Relaxed structures: Fm-3m Rb2TeCl6(111) on P21/m V2O5(001)

1 cell of Rb2TeCl6(111) on 2 of V2O5(001), with [1-10] along [010]; the film is strained by +0.6% and −1.0% in the plane and +0.2% along its normal. The learned potential PET-MAD placed the film on the substrate, for up to three pairs of terminations. DFT then relaxed up to 6 Å on each side of the interface, with the rest of the substrate held and the rest of the film rigid, and the same atoms of each slab alone.

The interface (24 Cl, 60 O, 8 Rb, 4 Te and 24 V atoms), relaxed in r2SCAN+rVV10:
120
Lattice="-7.0981 0 0 -3.549 -6.2482 0 0 0 57.6" pbc="T T F"
O -7.982 -4.368 6.897
O -4.433 -4.368 6.897
O -4.438 -0.365 8.279
O -0.889 -0.365 8.279
V -7.984 -4.764 8.402
V -4.435 -4.764 8.402
O -9.762 -4.739 9.014
O -6.213 -4.739 9.014
O -7.988 -2.866 9.143
O -4.439 -2.866 9.143
V -4.439 -1.341 9.699
V -0.89 -1.341 9.699
O -6.213 -1.039 10.161
O -2.664 -1.039 10.161
O -7.989 -5.428 10.642
O -4.439 -5.428 10.642
V -9.764 -5.114 11.088
V -6.215 -5.114 11.088
O -6.213 -3.585 11.617
O -2.664 -3.585 11.617
O -7.988 -1.719 11.788
O -4.439 -1.719 11.788
V -6.214 -1.681 12.392
V -2.665 -1.681 12.392
O -9.76 -6.097 12.519
O -6.211 -6.097 12.519
O -7.985 -4.295 13.889
O -4.436 -4.295 13.889
O -6.211 -2.102 13.9
O -2.662 -2.102 13.9
O -4.436 -0.3 15.27
O -0.887 -0.3 15.27
V -7.985 -4.694 15.415
V -4.436 -4.694 15.415
O -9.76 -4.689 16.015
O -6.211 -4.689 16.015
O -7.985 -2.823 16.169
O -4.436 -2.823 16.169
V -4.436 -1.274 16.7
V -0.887 -1.274 16.7
O -6.211 -0.961 17.171
O -2.662 -0.961 17.171
O -7.985 -5.398 17.614
O -4.436 -5.398 17.614
V -9.76 -5.086 18.085
V -6.211 -5.086 18.085
O -6.211 -3.537 18.617
O -2.662 -3.537 18.617
O -7.985 -1.671 18.771
O -4.436 -1.671 18.771
V -6.211 -1.665 19.371
V -2.662 -1.665 19.371
O -9.76 -6.059 19.515
O -6.211 -6.059 19.515
O -7.985 -4.258 20.886
O -4.436 -4.258 20.886
O -6.211 -2.064 20.896
O -2.662 -2.064 20.896
O -4.436 -0.244 22.272
O -0.887 -0.237 22.273
V -7.985 -4.637 22.399
V -4.436 -4.633 22.4
O -6.212 -4.625 23.004
O -2.661 -4.625 23.004
O -7.985 -2.756 23.151
O -4.436 -2.754 23.16
V -4.436 -1.215 23.69
V -0.887 -1.22 23.686
O -6.208 -0.908 24.168
O -2.664 -0.907 24.168
O -7.985 -5.325 24.62
O -4.436 -5.316 24.619
V -9.76 -5.009 25.076
V -6.21 -5.009 25.075
O -6.216 -3.478 25.623
O -2.656 -3.478 25.624
O -7.985 -1.595 25.74
O -4.436 -1.607 25.798
V -6.219 -1.572 26.362
V -2.653 -1.571 26.362
O -9.762 -5.982 26.512
O -6.208 -5.981 26.512
O -6.313 -2.008 27.866
O -2.557 -2.005 27.867
Cl -9.75 -5.829 30.097
Cl -6.268 -5.79 30.097
Rb -7.992 -2.732 30.244
Cl -4.424 -2.68 30.301
Te -4.449 -4.838 31.555
Cl -0.932 -0.716 33.002
Cl -2.653 -3.896 33.099
Cl -6.213 -3.84 33.1
Rb -4.452 -0.685 33.063
Cl -7.926 -4.891 35.995
Rb -4.451 -4.882 35.987
Cl -2.704 -1.834 35.993
Cl -6.282 -1.703 35.99
Te -4.455 -0.724 37.459
Cl -6.173 -5.992 38.92
Cl -9.756 -5.863 38.929
Rb -8.007 -2.809 38.928
Cl -4.522 -2.804 38.922
Cl -6.253 -3.917 41.864
Cl -2.733 -3.786 41.861
Rb -4.451 -0.717 41.859
Cl -0.828 -0.726 41.866
Te -8.004 -2.806 43.331
Cl -8.071 -4.887 44.793
Rb -4.458 -4.892 44.8
Cl -6.173 -1.827 44.792
Cl -2.658 -1.697 44.801
Cl -9.83 -6.016 47.731
Cl -4.378 -2.855 47.744
Rb -7.996 -2.813 47.693
Cl -6.277 -5.867 47.754
Te -4.451 -4.913 49.275
Rb -4.46 -0.761 50.413
Cl -2.57 -3.939 50.669
Cl -6.207 -3.772 50.702
Cl -0.985 -0.782 50.681

The strained slab of Fm-3m Rb2TeCl6(111) alone (24 Cl, 8 Rb and 4 Te atoms), relaxed in r2SCAN+rVV10:
36
Lattice="-7.0981 0 0 -3.549 -6.2482 0 0 0 34.56" pbc="T T F"
Cl -9.807 -6.04 6.973
Cl -6.343 -5.817 7
Cl -4.338 -2.754 6.995
Rb -7.991 -2.773 7.263
Te -4.451 -4.871 8.399
Cl -2.618 -3.937 9.921
Cl -6.162 -3.754 9.941
Cl -0.999 -0.682 9.928
Rb -4.453 -0.723 9.978
Cl -7.926 -4.9 12.879
Rb -4.45 -4.891 12.872
Cl -2.704 -1.842 12.877
Cl -6.282 -1.712 12.874
Te -4.455 -0.732 14.344
Cl -6.173 -6.001 15.805
Cl -9.756 -5.871 15.814
Rb -8.007 -2.818 15.813
Cl -4.522 -2.812 15.807
Cl -6.253 -3.925 18.749
Cl -2.733 -3.795 18.746
Rb -4.45 -0.725 18.743
Cl -0.828 -0.735 18.751
Te -8.004 -2.815 20.215
Cl -8.071 -4.895 21.678
Rb -4.458 -4.901 21.684
Cl -6.173 -1.835 21.676
Cl -2.658 -1.706 21.685
Cl -9.83 -6.024 24.616
Cl -6.277 -5.876 24.638
Cl -4.378 -2.863 24.628
Rb -7.996 -2.821 24.578
Te -4.45 -4.922 26.16
Rb -4.46 -0.77 27.297
Cl -2.569 -3.947 27.554
Cl -6.206 -3.78 27.587
Cl -0.985 -0.79 27.565
